Relaxed surfaces of Ta4B4Sn (Immm)

Miller indices refer to the conventional cell with roughly a = 3.1 Å, b = 3.3 Å, c = 45.7 Å. A slab's termination, or an adsorbate's site, needn't be the most stable one. Unless it was free, the lattice is the bulk crystal's, which may come from another functional.

A (001) slab (8 B, 2 Sn and 8 Ta atoms), relaxed in r2SCAN:
18
Lattice="3.1366 0 0 0 3.2637 0 0 0 34.5693" pbc="T T F"
Sn 0 0 7.234
Ta 1.568 1.632 9.454
B 0 0 10.278
B 1.568 0 11.232
Ta 0 1.632 12.012
Ta 1.568 0 13.847
B 0 1.632 14.589
B 1.568 1.632 15.626
Ta 0 0 16.369
Ta 1.568 1.632 18.2
B 0 0 18.943
B 1.568 0 19.98
Ta 0 1.632 20.722
Ta 1.568 0 22.557
B 0 1.632 23.338
B 1.568 1.632 24.292
Ta 0 0 25.115
Sn 1.568 1.632 27.335

A (116) slab (40 B, 10 Sn and 40 Ta atoms), relaxed in r2SCAN:
90
Lattice="4.5266 0 0 -0.2696 23.5909 0 0 0 24.8887" pbc="T T F"
Sn 4.496 2.345 6.829
B 1.113 5.57 7.516
Ta 3.351 6.185 7.682
B -0.046 9.99 7.68
Ta 2.195 10.608 7.854
B 3.302 14.416 7.903
Ta 2.249 3.526 8.041
Sn 2.119 21.065 7.955
B 3.402 8.613 8.124
Ta 1.027 15.014 8.083
B 2.102 18.689 8.121
B 0.014 4.315 8.164
Ta 1.132 7.936 8.211
B 2.247 13.02 8.294
Ta -0.035 12.357 8.427
Ta -0.145 19.41 8.449
B 1.051 17.382 8.475
Ta 3.309 16.771 8.699
Sn 2.357 0.764 9.202
B 3.453 4.827 9.602
Ta 1.195 5.545 9.849
B 2.26 9.302 9.798
Ta 0.003 9.978 10.011
B 1.073 13.735 10.027
Ta 0.091 2.77 10.073
Ta 3.348 14.402 10.234
Ta 3.445 7.282 10.307
B -0.136 18.119 10.312
B 2.369 3.548 10.367
B 1.189 7.969 10.547
Ta 2.264 11.708 10.518
Ta 2.115 18.908 10.479
B 0.008 12.392 10.76
Ta 1.086 16.157 10.775
Sn -0.125 20.89 10.874
B 3.332 16.886 11.038
Sn 0.199 0.156 11.607
B 1.278 4.104 11.721
Ta 3.54 4.855 11.963
B 0.087 8.612 11.962
Ta 2.478 2.064 12.214
Ta 2.347 9.313 12.179
B 3.428 13.045 12.176
Ta 1.163 13.744 12.39
B 2.24 17.449 12.386
B 0.203 2.89 12.503
Ta 1.28 6.595 12.499
B 3.541 7.294 12.712
Ta 0.096 11.026 12.71
Ta -0.035 18.275 12.675
B 2.356 11.727 12.927
Ta 3.43 15.484 12.926
B 1.165 16.235 13.167
Sn 2.244 20.183 13.281
B 3.638 3.453 13.851
Sn 2.299 23.04 14.015
Ta 1.357 4.182 14.113
B 2.435 7.946 14.129
B 1.254 12.369 14.341
Ta 0.328 1.43 14.41
Ta 0.179 8.631 14.371
B 0.074 16.791 14.522
B 2.579 2.22 14.576
Ta 3.525 13.057 14.582
Ta 3.622 5.937 14.655
Ta 2.352 17.569 14.816
B 1.37 6.604 14.862
Ta 2.44 10.361 14.878
Ta 1.248 14.794 15.04
B 0.183 11.037 15.09
B 3.517 15.512 15.286
Sn 0.086 19.575 15.686
Ta 3.66 3.568 16.189
Ta 2.588 0.928 16.44
B 1.392 2.957 16.413
Ta 2.478 7.982 16.462
B 0.196 7.319 16.595
Ta 1.311 12.403 16.677
B 2.429 16.024 16.724
B 0.341 1.65 16.767
Ta 1.416 5.325 16.806
B 3.568 11.726 16.764
Ta 0.194 16.813 16.848
Sn 0.054 22.865 16.934
B 3.667 5.923 16.985
Ta 0.248 9.731 17.034
B 2.489 10.349 17.209
Ta 3.618 14.154 17.206
B 1.33 14.769 17.372
Sn 2.474 17.993 18.059

A (118) slab (40 B, 10 Sn and 40 Ta atoms), relaxed in r2SCAN with the first 38 atoms held:
90
Lattice="4.5266 0 0 1.9038 24.3378 0 0 0 26.4098" pbc="T T F"
B 1.087 13.409 11.057
B 1.177 7.566 11.154
Ta 3.35 14.102 11.335
Ta 2.263 11.334 11.444
B 4.437 17.816 11.603
Sn 2.084 24.014 11.649
B 4.527 12.028 11.722
Ta 2.173 18.602 11.918
B 1.266 3.621 12.01
Ta 5.613 15.798 12.013
Ta 3.53 4.337 12.297
B 3.35 16.514 12.3
Ta 2.443 1.533 12.392
B 4.616 8.107 12.588
B 4.706 2.319 12.707
Sn 4.437 20.458 12.661
Ta 2.353 8.801 12.866
Ta 1.266 6.033 12.976
B 3.44 12.569 13.157
B 3.53 6.725 13.253
Ta 1.177 13.262 13.434
Ta 4.616 10.494 13.544
B 2.263 16.976 13.703
Sn 4.437 23.174 13.748
B 2.353 11.187 13.821
Ta 4.527 17.761 14.017
B 3.62 2.781 14.11
Ta 3.44 14.957 14.113
Ta 1.356 3.496 14.396
B 5.703 15.673 14.4
Ta 0.27 0.693 14.492
B 2.443 7.267 14.688
B 2.533 1.478 14.806
Sn 2.263 19.618 14.761
Ta 4.706 7.96 14.965
Ta 3.62 5.192 15.075
B 1.266 11.728 15.256
B 1.356 5.885 15.353
Sn 4.491 2.41 6.911
B 1.097 5.488 7.938
Ta 2.244 3.423 8.248
Ta 3.343 6.069 8.15
B 4.534 4.168 8.484
B 4.468 9.865 8.463
Ta 2.183 10.469 8.691
Ta 1.118 7.769 8.824
B 3.385 8.457 8.81
B 3.292 14.279 9.018
Ta 5.543 14.873 9.244
Sn 2.342 0.709 9.374
Ta 4.473 12.169 9.392
B 2.22 12.86 9.353
B 2.101 18.582 9.564
Sn 2.091 21.014 9.735
B 3.437 4.541 9.947
B 5.545 17.259 9.871
Ta 3.293 16.588 9.965
Ta 4.365 19.308 9.977
Ta 4.602 2.468 10.253
Ta 1.188 5.224 10.259
B 2.259 8.988 10.507
B 2.352 3.168 10.594
Ta 4.529 9.653 10.782
Ta 3.435 6.921 10.851
Ta 2.44 9.641 15.628
Ta 3.534 12.373 15.559
B 4.618 16.127 15.816
B 4.711 10.307 15.903
Ta 1.255 14.07 16.151
Ta 2.367 16.826 16.157
Ta 3.677 2.707 16.444
Ta 4.509 24.324 16.433
B 1.425 2.035 16.539
B 3.532 14.753 16.463
Sn 2.256 22.619 16.674
B 0.342 0.712 16.846
Ta 2.497 7.125 17.018
Sn 4.628 18.586 17.036
B 4.75 6.435 17.056
Ta 1.427 4.421 17.166
B 3.678 5.015 17.392
B 3.585 10.837 17.6
Ta 1.325 11.525 17.586
Ta 4.786 8.825 17.719
B 2.501 9.43 17.947
B 2.436 15.126 17.926
Ta 4.726 15.871 18.162
Ta 3.626 13.225 18.259
B 1.346 13.806 18.472
Sn 2.479 16.884 19.499

A (114) slab (40 B, 10 Sn and 40 Ta atoms), relaxed in r2SCAN:
90
Lattice="4.5266 0 0 2.0836 23.0425 0 0 0 25.4616" pbc="T T F"
Sn 2.436 19.118 7.002
B 2.45 16.875 7.57
Sn 0.32 0.606 7.794
B 3.656 12.629 7.796
Ta 4.701 17.648 7.83
Ta 1.38 13.247 7.916
B 4.836 8.208 8.004
Ta 2.553 8.841 8.121
B 5.909 15.651 8.13
B 1.466 3.794 8.277
B 2.599 11.281 8.321
Ta 3.711 4.417 8.384
Ta 3.657 15.034 8.361
Ta 4.845 10.636 8.519
B 3.761 6.878 8.579
Ta 1.489 6.219 8.734
Ta 2.599 1.817 9.003
B 0.372 2.608 9.07
B 4.75 16.547 9.813
Ta 2.472 17.361 9.893
B 1.428 12.165 9.976
Ta 3.703 12.846 10.119
Sn 4.759 19.402 10.059
B 2.617 7.735 10.183
Ta 4.888 8.425 10.327
B 3.81 3.267 10.43
Ta 1.445 14.646 10.481
Sn 4.786 22.356 10.509
Ta 1.552 4.004 10.603
Ta 2.621 10.197 10.663
B 3.688 15.405 10.672
B 4.893 10.9 10.838
Ta 3.802 5.772 10.886
Ta 0.449 1.241 11.095
B 1.548 6.481 11.057
B 2.726 2.079 11.318
B 2.595 16.104 11.957
B 3.786 11.694 12.185
Ta 4.848 16.952 12.159
Ta 1.52 12.409 12.326
B 4.974 7.262 12.403
Sn 2.597 18.919 12.476
B 1.638 2.752 12.611
Ta 2.707 7.981 12.55
Ta 3.788 14.197 12.687
Ta 3.901 3.519 12.775
Ta 4.982 9.734 12.911
B 1.524 14.963 12.851
Sn 2.649 21.839 12.986
Ta 1.642 5.307 13.135
B 2.715 10.453 13.058
Ta 2.841 0.763 13.303
B 3.903 6.021 13.277
B 0.567 1.612 13.505
B 4.962 15.636 14.144
B 1.614 11.234 14.404
Ta 2.713 16.474 14.367
B 2.796 6.815 14.624
Ta 3.887 11.943 14.575
B 4.001 2.311 14.79
Ta 5.068 7.518 14.798
Ta 1.61 13.712 14.859
Ta 1.717 3.069 14.98
B 3.878 14.449 15.032
Sn 4.986 18.402 14.952
Ta 2.801 9.291 15.135
Ta 3.985 4.869 15.342
B 5.071 9.981 15.278
Sn 5.013 21.356 15.403
B 1.734 5.55 15.485
Ta 0.69 0.355 15.569
B 2.938 1.169 15.648
B 2.79 15.108 16.392
Ta 5.089 15.899 16.459
Ta 1.673 11.497 16.727
Ta 2.843 7.079 16.943
B 3.928 10.838 16.883
Ta 4.032 2.682 17.101
B 5.09 6.434 17.14
Ta 3.978 13.298 17.077
B 1.696 13.922 17.185
B 1.78 2.065 17.331
Ta 5.135 8.875 17.341
Ta 1.782 4.468 17.546
B 2.853 9.507 17.457
Ta 2.988 0.068 17.632
B 4.032 5.087 17.666
Sn 2.842 17.11 17.667
B 0.712 0.84 17.891
Sn 2.81 21.64 18.459

A (112) slab (40 B, 10 Sn and 40 Ta atoms), relaxed in r2SCAN:
90
Lattice="4.5266 0 0 -0.0899 22.7071 0 0 0 25.86" pbc="T T F"
Sn 0.02 2.378 6.615
B 1.114 14.131 7.682
Ta 2.286 3.573 7.793
B 0.028 4.401 7.754
Ta 3.365 14.793 7.775
Ta 1.074 16.559 8.012
B 3.354 17.231 8.069
B 2.304 9.742 8.278
Ta 0.022 10.381 8.341
B 0.045 12.846 8.347
B 3.491 5.417 8.642
Ta 2.303 12.205 8.579
Sn 2.228 20.669 8.849
Ta 1.228 5.938 9.021
B 1.242 8.464 8.984
Ta 3.486 7.816 9.15
B 2.245 18.127 9.158
Ta -0.026 18.901 9.35
Sn 2.308 1.152 9.356
Ta 0.046 3.28 9.838
B 3.422 13.839 9.906
B 2.334 4.088 9.987
Ta 1.168 14.537 9.986
Ta 3.442 16.306 10.215
B 1.178 17.068 10.28
B 0.094 9.437 10.48
Ta 2.36 10.154 10.572
Ta 0.088 11.937 10.761
B 2.36 12.665 10.874
B 1.266 4.922 11.136
Ta 3.544 5.705 11.19
Ta 1.277 7.548 11.366
B 3.548 8.268 11.448
B 0.094 17.921 11.473
Ta 2.349 18.793 11.527
Sn 0.091 20.791 11.556
Sn 0.158 1.019 11.787
Ta 2.414 3.01 12.106
B 1.25 13.568 12.147
B 0.164 3.879 12.166
Ta 3.517 14.292 12.24
Ta 1.268 16.103 12.442
B 3.528 16.885 12.51
B 2.443 9.174 12.735
Ta 0.177 9.898 12.817
Ta 2.446 11.683 13.043
B 0.18 12.406 13.125
B 3.621 4.696 13.35
Ta 1.355 5.478 13.418
Ta 3.632 7.289 13.62
B 1.372 8.013 13.713
B 2.458 17.702 13.694
Ta 0.208 18.571 13.754
Sn 2.465 20.562 14.073
Sn 2.532 0.79 14.304
Ta 0.274 2.788 14.333
B 2.529 3.66 14.387
B 3.602 13.313 14.412
Ta 1.346 14.033 14.494
Ta 3.606 15.876 14.67
B 1.356 16.659 14.724
B 0.263 8.916 14.986
Ta 2.535 9.644 15.099
Ta 0.263 11.427 15.288
B 2.529 12.144 15.38
B 1.445 4.513 15.58
Ta 3.708 5.275 15.645
Ta 1.455 7.044 15.874
B 0.289 17.493 15.873
B 3.727 7.742 15.954
Ta 2.576 18.301 16.022
Ta 2.648 2.68 16.51
Sn 0.314 20.429 16.504
B 0.378 3.454 16.702
Ta 3.663 13.765 16.71
Ta 1.394 15.643 16.839
B 1.38 13.117 16.876
Sn 0.395 0.912 17.011
B 3.659 16.164 17.218
Ta 0.32 9.376 17.281
B 2.578 8.734 17.513
Ta 2.6 11.2 17.519
B 0.318 11.839 17.582
B 3.795 4.35 17.792
Ta 1.549 5.021 17.848
Ta 3.784 6.788 18.085
B 2.595 17.18 18.106
Ta 0.337 18.008 18.067
B 1.509 7.45 18.178
Sn 2.602 19.203 19.245

A (110) slab (40 B, 10 Sn and 40 Ta atoms), relaxed in r2SCAN with the first 36 atoms held:
90
Lattice="4.5266 0 0 -2.2633 22.5942 0 0 0 25.0768" pbc="T T F"
B 1.266 5.259 10.842
Ta 3.53 6.03 10.842
Ta 1.266 7.856 10.842
B 3.53 8.603 10.842
B 1.266 13.992 10.842
Ta -0.997 14.738 10.842
Ta 1.266 16.564 10.842
B -0.997 17.335 10.842
Sn 0.18 1.462 11.973
Ta 2.443 3.462 11.973
B 0.18 4.309 11.973
B 2.443 9.639 11.973
Ta 0.18 10.385 11.973
Ta 2.443 12.209 11.973
B 0.18 12.956 11.973
B 2.443 18.286 11.973
Ta 0.18 19.132 11.973
Sn -2.084 21.132 11.973
B 3.62 5.259 13.104
Ta 1.356 6.03 13.104
Ta 3.62 7.856 13.104
B 1.356 8.603 13.104
B -0.907 13.992 13.104
Ta 1.356 14.738 13.104
Ta -0.907 16.564 13.104
B 1.356 17.335 13.104
Sn 2.533 1.462 14.235
Ta 0.27 3.462 14.235
B 2.533 4.309 14.235
B 0.27 9.639 14.235
Ta 2.533 10.385 14.235
Ta 0.27 12.209 14.235
B 2.533 12.956 14.235
B 0.27 18.286 14.235
Ta 2.533 19.132 14.235
Sn 0.27 21.132 14.235
Sn 0 2.327 6.52
Sn 2.264 20.267 6.52
B 0.009 4.413 7.527
B 2.3 9.74 7.502
Ta 0.018 10.406 7.519
Ta 2.281 12.188 7.519
B 0.036 12.854 7.502
B 2.273 18.181 7.527
Ta 2.265 3.606 7.617
Ta 0.002 18.988 7.617
B 3.47 5.496 8.336
B 1.206 17.098 8.336
B 1.213 8.565 8.387
B -1.05 14.029 8.387
Ta 1.21 6.061 8.647
Ta 3.464 7.922 8.588
Ta 1.201 14.672 8.588
Ta -1.053 16.533 8.647
Sn 2.325 1.476 9.478
Sn 0.061 21.118 9.478
Ta 0.049 3.486 9.717
B 0.095 9.662 9.725
Ta 2.359 10.402 9.742
Ta 0.096 12.192 9.742
B 2.359 12.932 9.725
Ta 2.312 19.109 9.717
B 2.334 4.323 9.764
B 0.071 18.271 9.764
B 1.445 5.304 15.328
Ta 3.704 6.083 15.314
Ta 1.449 7.869 15.343
Ta -0.814 14.725 15.343
Ta 1.441 16.511 15.314
B -0.818 17.29 15.328
B -0.812 8.601 15.352
B 1.451 13.993 15.352
Ta 2.659 3.575 16.407
Ta 0.396 19.019 16.407
B 0.37 4.385 16.532
Ta 0.339 10.356 16.485
Ta 2.602 12.238 16.485
B 2.633 18.209 16.532
B 2.592 9.73 16.737
B 0.329 12.864 16.737
Sn 0.412 2.088 17.228
Sn -1.852 20.506 17.228
B 3.785 5.388 17.542
Ta 1.551 6.068 17.524
Ta -0.712 16.527 17.524
B 1.521 17.206 17.542
Ta -0.737 7.861 17.559
B 1.513 8.536 17.579
B -0.75 14.058 17.579
Ta 1.527 14.733 17.559

A (013) slab (32 B, 8 Sn and 32 Ta atoms), relaxed in r2SCAN:
72
Lattice="3.1366 0 0 1.5683 23.1185 0 0 0 29.0237" pbc="T T F"
B 1.568 18.887 7.667
B 3.137 18.102 7.795
Ta 3.137 15.413 8.323
Ta 1.568 13.131 8.774
Ta 3.137 20.073 8.877
B 1.568 10.383 9.361
Sn 3.137 2.27 9.466
B 3.137 9.561 9.532
Ta 1.568 17.52 9.473
Sn 1.568 22.421 9.861
B 1.568 15.091 9.998
Ta 3.137 6.854 10.138
B 3.137 14.067 10.207
Ta 1.568 4.536 10.622
Ta 3.137 11.578 10.625
B 1.568 19.615 10.656
B 3.137 18.706 10.847
Ta 1.568 9.011 11.188
Ta 3.137 16.137 11.443
B 1.568 6.559 11.822
Ta 1.568 13.677 11.947
B 3.137 5.619 12.021
Ta 3.137 20.825 12.035
B 1.568 11.133 12.419
Sn 3.137 2.786 12.569
B 3.137 10.143 12.632
Ta 1.568 18.301 12.61
Ta 3.137 7.616 13.247
B 1.568 15.754 13.189
Sn 1.568 23.062 13.202
B 3.137 14.743 13.4
Ta 1.568 5.08 13.724
B 1.568 20.329 13.836
Ta 3.137 12.217 13.876
B 3.137 19.413 14.028
Ta 1.568 9.741 14.399
Ta 3.137 16.833 14.625
B 1.568 7.161 14.996
Ta 1.568 14.357 15.148
B 3.137 6.245 15.187
Ta 3.137 21.494 15.299
B 1.568 11.831 15.623
Sn 3.137 3.512 15.821
B 3.137 10.82 15.835
Ta 1.568 18.958 15.776
Ta 3.137 8.274 16.414
B 1.568 16.431 16.392
Sn 3.137 0.67 16.455
B 3.137 15.441 16.604
Ta 1.568 5.749 16.988
B 1.568 20.955 17.002
Ta 3.137 12.897 17.077
B 3.137 20.016 17.202
Ta 1.568 10.438 17.581
Ta 3.137 17.563 17.835
B 1.568 7.868 18.176
B 3.137 6.959 18.368
Ta 1.568 14.996 18.399
Ta 3.137 22.038 18.402
B 1.568 12.508 18.817
Ta 1.568 19.72 18.885
B 3.137 11.483 19.026
Sn 3.137 4.153 19.162
B 1.568 17.013 19.491
Sn 3.137 1.186 19.558
Ta 3.137 9.054 19.55
B 3.137 16.191 19.662
Ta 1.568 6.502 20.147
Ta 3.137 13.443 20.249
Ta 1.568 11.161 20.7
B 1.568 8.472 21.229
B 3.137 7.687 21.357

A (103) slab (32 B, 8 Sn and 32 Ta atoms), relaxed in r2SCAN:
72
Lattice="3.2637 0 0 -1.6319 23.0789 0 0 0 28.4969" pbc="T T F"
B 0 4.288 7.686
Ta 1.632 5.82 7.931
B 1.632 8.459 8.443
Ta 0 10.062 8.725
Ta 1.632 3.128 8.828
B 0 4.892 9.326
B 0 12.722 9.28
Sn 1.632 20.867 9.388
Ta 1.632 14.318 9.58
Sn 0 0.79 9.687
Ta 0 7.37 9.696
B 1.632 9.127 10.111
B 1.632 16.984 10.193
Ta 1.632 11.606 10.509
Ta 0 18.572 10.491
B 0 3.567 10.586
Ta 1.632 5.256 10.938
B 0 13.366 10.956
B 1.632 7.774 11.425
Ta 0 15.848 11.386
Ta 0 9.511 11.759
Ta 1.632 2.424 11.884
B 1.632 17.528 11.862
B 0 4.165 12.312
B 0 12.023 12.256
Sn 1.632 20.377 12.355
Ta 1.632 13.758 12.609
Ta 0 6.743 12.812
Sn 0 0.163 13.003
B 1.632 8.475 13.166
B 1.632 16.319 13.151
Ta 0 18.112 13.46
B 0 2.923 13.628
Ta 1.632 10.992 13.646
Ta 1.632 4.609 13.988
B 0 12.725 14.007
B 1.632 7.157 14.49
Ta 0 15.273 14.508
Ta 0 8.889 14.851
B 1.632 16.959 14.869
Ta 1.632 1.769 15.037
B 0 3.563 15.346
B 0 11.407 15.331
Sn 1.632 19.719 15.494
Ta 1.632 13.138 15.684
Ta 0 6.124 15.887
Sn 1.632 22.584 16.142
B 1.632 7.859 16.241
B 1.632 15.717 16.185
B 0 2.354 16.635
Ta 0 17.458 16.613
Ta 1.632 10.37 16.737
Ta 1.632 4.033 17.111
B 0 12.108 17.072
B 1.632 6.516 17.541
Ta 0 14.626 17.559
B 1.632 16.314 17.911
Ta 1.632 1.31 18.006
Ta 0 8.276 17.988
B 0 2.898 18.304
B 0 10.755 18.386
Ta 1.632 12.511 18.801
Sn 1.632 19.092 18.81
Ta 0 5.564 18.917
Sn 1.632 22.093 19.109
B 1.632 7.16 19.217
B 1.632 14.99 19.171
Ta 0 16.754 19.669
Ta 1.632 9.82 19.772
B 0 11.423 20.054
Ta 0 14.062 20.566
B 1.632 15.594 20.811

A (101) slab (32 B, 8 Sn and 32 Ta atoms), relaxed in r2SCAN:
72
Lattice="3.2637 0 0 -1.6319 22.6486 0 0 0 27.2137" pbc="T T F"
Sn 0 2 7.155
B 0 4.453 7.777
Ta 1.632 6.009 7.873
B 1.632 8.657 8.038
Ta 0 10.291 8.11
B 0 12.98 8.318
Ta 1.632 14.604 8.414
B 1.632 17.302 8.679
Ta 0 18.898 8.866
Ta 1.632 3.479 9.165
B 0 5.233 9.368
Ta 0 7.756 9.426
B 1.632 9.54 9.604
Ta 1.632 12.041 9.684
B 0 13.837 9.899
Sn 1.632 21.037 9.888
Ta 0 16.332 10.018
B 1.632 18.054 10.284
Sn 0 1.258 10.413
B 0 4.116 10.815
Ta 1.632 5.821 10.935
B 1.632 8.379 11.084
Ta 0 10.138 11.192
B 0 12.676 11.363
Ta 1.632 14.434 11.494
B 1.632 17.031 11.705
Ta 0 18.874 11.751
Ta 1.632 3.131 12.268
B 0 4.926 12.439
Ta 0 7.542 12.592
B 1.632 9.301 12.72
Ta 1.632 11.849 12.875
B 0 13.611 13.013
Ta 0 16.189 13.175
B 1.632 17.899 13.311
Sn 1.632 20.762 13.405
Sn 0 1.018 13.808
B 0 3.881 13.902
Ta 1.632 5.59 14.039
B 1.632 8.169 14.201
Ta 0 9.931 14.338
B 0 12.479 14.493
Ta 1.632 14.238 14.621
B 1.632 16.854 14.775
Ta 0 18.649 14.945
Ta 1.632 2.906 15.462
B 0 4.748 15.509
Ta 0 7.345 15.72
B 1.632 9.104 15.85
Ta 1.632 11.642 16.021
B 0 13.401 16.129
Ta 0 15.959 16.279
B 1.632 17.664 16.399
Sn 1.632 20.522 16.801
B 0 3.726 16.93
Ta 1.632 5.448 17.196
Sn 0 0.743 17.326
B 1.632 7.942 17.315
Ta 0 9.739 17.53
B 0 12.239 17.61
Ta 1.632 14.024 17.788
B 1.632 16.546 17.846
Ta 0 18.301 18.049
Ta 1.632 2.882 18.348
B 0 4.477 18.535
Ta 0 7.176 18.8
B 1.632 8.799 18.895
Ta 1.632 11.489 19.104
B 0 13.123 19.176
Ta 0 15.77 19.34
B 1.632 17.326 19.436
Sn 1.632 19.78 20.059

A (015) slab (32 B, 8 Sn and 32 Ta atoms), relaxed in r2SCAN:
72
Lattice="3.1366 0 0 1.5683 24.0223 0 0 0 30.3912" pbc="T T F"
B 1.568 20.005 7.699
B 3.137 19.241 7.929
Ta 3.137 16.644 8.785
Ta 3.137 21.329 8.761
Sn 1.568 23.888 9.365
Ta 1.568 14.436 9.526
Ta 1.568 18.887 9.666
B 1.568 11.773 10.47
B 1.568 16.538 10.487
B 1.568 21.109 10.572
B 3.137 10.979 10.75
B 3.137 15.548 10.824
B 3.137 20.228 10.881
Ta 3.137 13.128 11.559
Sn 3.137 3.743 11.688
Ta 3.137 8.379 11.712
Ta 3.137 17.753 11.791
Ta 3.137 22.463 11.788
Sn 3.137 0.884 12.471
Ta 1.568 6.146 12.462
Ta 1.568 10.653 12.463
Ta 1.568 15.385 12.602
Ta 1.568 20.044 12.672
B 1.568 8.292 13.424
B 1.568 12.926 13.396
B 1.568 17.607 13.568
B 1.568 22.234 13.606
B 3.137 7.383 13.746
B 3.137 11.971 13.738
B 3.137 16.631 13.909
B 3.137 21.34 13.919
Sn 3.137 4.691 14.668
Ta 3.137 9.538 14.685
Ta 3.137 14.191 14.7
Ta 3.137 18.866 14.853
Ta 3.137 23.589 14.858
Ta 1.568 7.084 15.533
Ta 1.568 11.808 15.538
Sn 3.137 1.96 15.723
Ta 1.568 16.482 15.691
Ta 1.568 21.136 15.706
B 1.568 9.334 16.473
B 1.568 14.043 16.482
B 1.568 23.29 16.645
B 1.568 18.702 16.653
B 3.137 8.44 16.785
B 3.137 13.066 16.823
B 3.137 17.748 16.995
B 3.137 22.381 16.967
Ta 3.137 10.63 17.719
Ta 3.137 15.289 17.79
Ta 1.568 0.506 17.929
Sn 3.137 5.767 17.92
Ta 3.137 20.021 17.928
Ta 1.568 8.211 18.603
Ta 1.568 12.92 18.601
Sn 3.137 2.908 18.703
Ta 1.568 22.295 18.68
Ta 1.568 17.545 18.832
B 1.568 10.446 19.511
B 1.568 15.126 19.567
B 1.568 19.695 19.641
B 3.137 9.564 19.82
B 3.137 14.135 19.904
B 3.137 18.901 19.921
Ta 3.137 11.787 20.726
Ta 3.137 16.237 20.866
Sn 3.137 6.786 21.026
Ta 1.568 9.345 21.63
Ta 1.568 14.029 21.606
B 1.568 11.432 22.462
B 3.137 10.668 22.692
